Relaxed point defects in LiSiSe2 (P2/m)

Each is one defect in a periodic cell, named by the atoms that it adds and removes. Nearby atoms may have rearranged, and its site needn't be the most stable one. Unless it was free, the lattice is the bulk crystal's, which may come from another functional.

Se in place of one Si atom (Li12Se25Si11, charge -1, atomic moments summing to 0.6 μB), loosely relaxed in r2SCAN:
48
Lattice="-6.7616 7.285 -0.035 -2.8777 -7.285 -7.266 -3.8839 -7.285 7.231" pbc="T T T"
Se -9.309 0.004 -6.164
Se -7.458 -3.622 -5.53
Se -4.185 -4.958 -5.002
Li -8.2 -5.489 -3.73
Li -8.385 -1.896 -3.72
Li -8.44 1.904 -3.726
Se -5.768 -1.856 -2.207
Se -5.759 -5.473 -2.106
Se -5.751 1.82 -2.066
Se -5.729 -9.082 -1.992
Se -9.071 -7.299 -1.877
Se -9.078 0.002 -1.873
Se -9.084 -3.653 -1.8
Se -2.322 -3.609 -1.767
Se -2.182 0.009 -1.564
Si -6.933 -0.046 -1.283
Si -6.966 -7.254 -1.198
Si -6.941 -3.64 -1.244
Si -6.965 3.623 -1.152
Si -6.953 -10.907 -1.13
Li -10.041 -9.158 -0.062
Li -10.125 -5.421 -0.146
Li -10.186 -1.826 -0.076
Li -3.272 -5.475 0.021
Li -3.185 1.916 0.248
Li -3.081 -1.901 0.255
Si -6.579 -3.646 1.042
Si -6.544 -0.097 1
Si -6.596 -7.182 1.073
Si -6.7 -10.844 1.18
Si -6.729 3.561 1.16
Se -10.936 -7.258 1.571
Se -4.481 -7.268 1.735
Se -4.48 -3.666 1.719
Se -11.305 -3.627 1.702
Se -4.441 -0.03 1.697
Se -7.838 -8.924 1.893
Se -7.82 -5.397 1.932
Se -7.788 -1.859 1.894
Se -7.825 1.606 1.857
Se -1.338 -2.353 2.27
Li -5.263 -9.092 3.633
Li -5.282 -5.453 3.622
Li -5.303 -1.838 3.57
Se -9.567 -1.861 5.166
Se -9.564 1.872 5.179
Se -6.182 -3.663 5.442
Si -3.905 -7.284 6.084

Se in place of one Si atom (Li12Se25Si11, charge -3, atomic moments summing to 0.6 μB), loosely relaxed in r2SCAN:
48
Lattice="-6.7616 7.285 -0.035 -2.8777 -7.285 -7.266 -3.8839 -7.285 7.231" pbc="T T T"
Se -9.619 -0.688 -6.541
Se -7.391 -3.613 -5.518
Se -4.071 -5.088 -5.099
Se -10.989 -2.61 -4.614
Li -8.475 1.722 -3.953
Li -8.332 -5.419 -3.794
Li -8.232 -1.754 -3.762
Se -5.813 -5.472 -2.165
Se -5.795 -1.877 -2.239
Se -5.741 1.832 -2.022
Se -5.786 -9.051 -1.945
Se -9.137 -7.285 -1.818
Se -9.065 0.027 -1.792
Se -9.084 -3.657 -1.723
Se -2.359 -3.584 -1.64
Si -6.904 -0.047 -1.278
Si -7.02 -7.21 -1.186
Si -6.94 -3.649 -1.232
Si -6.963 3.687 -1.177
Si -6.978 -10.927 -1.131
Li -10.219 -1.799 -0.103
Li -10.241 -5.505 0.065
Li -3.076 -5.45 0.147
Li -3.145 1.906 0.23
Li -10.017 -8.986 0.31
Li -2.77 -1.804 0.483
Si -6.534 -3.65 1.048
Si -6.477 -0.085 0.983
Si -6.602 -7.166 1.078
Si -6.652 3.93 1.13
Si -6.682 -10.886 1.16
Se -4.468 -7.221 1.663
Se -11.284 -3.565 1.67
Se -4.371 -0.024 1.712
Se -4.442 -3.633 1.754
Se -7.68 1.646 1.786
Se -7.785 -8.944 1.918
Se -10.995 -7.205 1.859
Se -7.721 -1.849 1.886
Se -7.797 -5.378 1.962
Li -5.37 -9.111 3.562
Li -5.273 -5.385 3.601
Li -5.332 -1.812 3.583
Se -9.722 -1.926 4.798
Se -9.601 1.873 5.151
Se -6.167 -7.207 5.293
Se -6.218 -3.594 5.495
Si -4.025 -7.379 5.866

One interstitial Li atom (Li25Se48Si24, charge +1), relaxed in r2SCAN:
97
Lattice="-9.6392 7.285 -7.301 -9.6392 -7.285 -7.301 -1.0062 0 14.497" pbc="T T T"
Si -19.094 -0.007 -13.451
Se -16.976 -0.004 -12.827
Se -15.359 -1.823 -9.341
Se -15.36 1.825 -9.345
Se -18.698 -0.002 -9.103
Si -16.581 -0.005 -8.474
Li -13.079 -1.824 -7.351
Li -13.022 1.824 -7.317
Si -9.498 -3.643 -6.166
Si -16.219 -0.003 -6.188
Si -9.503 -0.002 -6.165
Si -9.456 3.646 -6.15
Se -14.097 -3.647 -5.569
Se -14.096 0.001 -5.573
Se -14.096 3.642 -5.56
Se -7.364 0.046 -5.549
Se -7.34 3.643 -5.52
Se -10.675 -5.459 -5.276
Se -10.737 -1.825 -5.311
Se -10.683 1.814 -5.279
Se -10.68 5.463 -5.279
Li -6.168 -1.826 -4.477
Li -8.202 -5.501 -3.652
Li -14.944 -1.825 -3.71
Li -14.941 1.806 -3.711
Li -8.197 5.464 -3.66
Li -8.219 1.859 -3.638
Li -8.899 -1.809 -3.458
Se -12.469 -5.477 -2.059
Se -12.464 -1.824 -2.057
Se -12.466 1.825 -2.057
Se -12.467 5.458 -2.062
Se -5.701 -1.821 -1.96
Se -5.722 1.818 -2.043
Se -15.803 -0.013 -1.855
Se -9.077 -3.68 -1.759
Se -9.06 3.648 -1.797
Se -9.079 0.04 -1.745
Si -6.945 -3.67 -1.153
Si -13.691 -3.649 -1.207
Si -13.691 0 -1.206
Si -6.944 0.028 -1.151
Si -13.697 3.644 -1.213
Si -6.942 3.647 -1.17
Li -16.893 -1.826 -0.09
Li -16.881 1.774 -0.14
Li -10.147 -5.483 -0.02
Li -10.151 -1.822 0.004
Li -3.329 -1.822 0.016
Li -10.146 1.84 -0.014
Li -3.382 1.816 -0.014
Li -10.12 5.464 -0.042
Si -13.34 -3.638 1.082
Si -6.58 -3.645 1.132
Si -13.339 -0.005 1.082
Si -6.581 0.002 1.135
Si -13.299 3.596 1.067
Si -6.58 3.645 1.116
Se -11.227 -3.643 1.725
Se -11.227 -0.004 1.727
Se -4.459 -0.003 1.746
Se -11.19 3.632 1.712
Se -14.569 -1.822 1.933
Se -14.56 1.825 1.94
Se -7.802 -5.466 1.98
Se -7.808 -1.822 1.982
Se -7.802 1.823 1.985
Se -7.804 5.464 1.979
Li -12.075 -5.469 3.571
Li -12.106 -1.822 3.559
Li -5.308 -1.824 3.593
Li -12.075 1.822 3.572
Li -5.306 1.83 3.596
Li -12.032 5.461 3.583
Se -9.587 -5.457 5.199
Se -9.599 -1.826 5.18
Se -9.585 1.813 5.199
Se -9.586 5.461 5.189
Se -6.174 -3.666 5.439
Se -12.946 -3.646 5.42
Se -12.941 -0.001 5.423
Se -12.925 3.637 5.434
Se -6.176 0.013 5.451
Se -6.165 3.646 5.452
Si -10.829 -3.649 6.04
Si -10.823 0.003 6.04
Si -4.058 -0.012 6.09
Si -10.807 3.642 6.058
Li -7.415 -1.837 6.895
Li -7.231 1.853 7.194
Si -3.661 0.037 8.369
Se -8.358 -3.692 8.923
Se -1.552 0.005 9.011
Se -4.919 1.813 9.24
Se -4.782 -1.827 9.293
Se -3.285 0.002 12.736
Si -1.168 -0.003 13.36

One Li vacancy (Li23Se48Si24, charge -1), relaxed in r2SCAN:
95
Lattice="-9.6392 7.285 -7.301 -9.6392 -7.285 -7.301 -1.0062 0 14.497" pbc="T T T"
Si -19.075 0.019 -13.461
Se -15.361 -1.816 -9.326
Se -15.335 1.821 -9.276
Se -18.714 -0.002 -9.051
Si -16.601 0.019 -8.475
Li -13.124 1.821 -7.369
Li -13.017 -1.822 -7.316
Si -9.436 -3.664 -6.16
Si -16.211 -0.003 -6.193
Si -9.464 -0.001 -6.154
Si -9.464 3.641 -6.154
Se -14.102 -3.647 -5.552
Se -14.091 -0.005 -5.553
Se -14.092 3.647 -5.554
Se -7.348 0.007 -5.518
Se -7.348 3.634 -5.519
Se -10.704 -5.465 -5.357
Se -10.673 -1.828 -5.31
Se -10.698 1.82 -5.309
Se -10.672 5.468 -5.308
Li -8.193 -1.929 -3.667
Li -14.959 -1.819 -3.706
Li -14.955 1.821 -3.716
Li -8.199 1.821 -3.667
Li -8.198 5.57 -3.666
Se -12.482 -5.463 -2.072
Se -12.467 -1.829 -2.07
Se -12.466 1.821 -2.062
Se -12.466 5.471 -2.069
Se -5.723 -1.825 -2.026
Se -5.701 1.821 -2.026
Se -15.804 0.006 -1.853
Se -9.074 -3.642 -1.752
Se -9.05 0.009 -1.816
Se -9.049 3.635 -1.816
Si -6.962 -3.661 -1.174
Si -13.7 -3.642 -1.206
Si -13.692 -0.008 -1.215
Si -6.934 0 -1.18
Si -13.691 3.65 -1.215
Si -6.934 3.643 -1.181
Li -10.073 -5.464 -0.056
Li -16.978 -1.789 -0.091
Li -16.969 1.82 -0.082
Li -10.132 1.821 -0.07
Li -10.064 -1.854 -0.047
Li -3.378 -1.822 -0.015
Li -3.273 1.821 0.034
Li -10.065 5.496 -0.047
Si -13.35 -3.636 1.079
Si -6.573 -3.644 1.108
Si -13.342 0 1.07
Si -6.58 0.002 1.11
Si -13.342 3.64 1.071
Si -6.58 3.641 1.109
Se -17.968 -0.001 1.614
Se -11.238 -3.648 1.715
Se -11.222 -0.005 1.692
Se -4.463 0.003 1.749
Se -11.222 3.647 1.692
Se -14.574 -1.814 1.933
Se -14.56 1.82 1.939
Se -7.779 -5.467 2.001
Se -7.783 -1.814 1.988
Se -7.81 1.822 1.964
Se -7.785 5.455 1.99
Li -12.086 -5.464 3.579
Li -12.083 -1.824 3.568
Li -5.319 -1.825 3.596
Li -12.079 1.821 3.558
Li -5.322 1.821 3.606
Li -12.083 5.466 3.568
Se -9.626 -5.462 5.166
Se -9.617 -1.808 5.172
Se -9.592 1.82 5.198
Se -9.619 5.452 5.174
Se -12.95 -3.637 5.417
Se -6.165 -3.65 5.448
Se -12.942 0.003 5.414
Se -12.941 3.639 5.415
Se -6.18 -0.005 5.472
Se -6.18 3.647 5.472
Si -10.83 -3.636 6.056
Si -10.825 0.003 6.054
Si -4.06 0 6.095
Si -10.824 3.637 6.054
Li -7.338 -1.855 7.209
Li -7.271 1.821 7.233
Si -3.711 -0.007 8.38
Se -8.329 -3.642 8.913
Se -1.598 0.006 9.017
Se -4.934 -1.829 9.233
Se -4.938 1.821 9.227
Se -3.31 -0.006 12.717
Si -1.19 -0.003 13.356
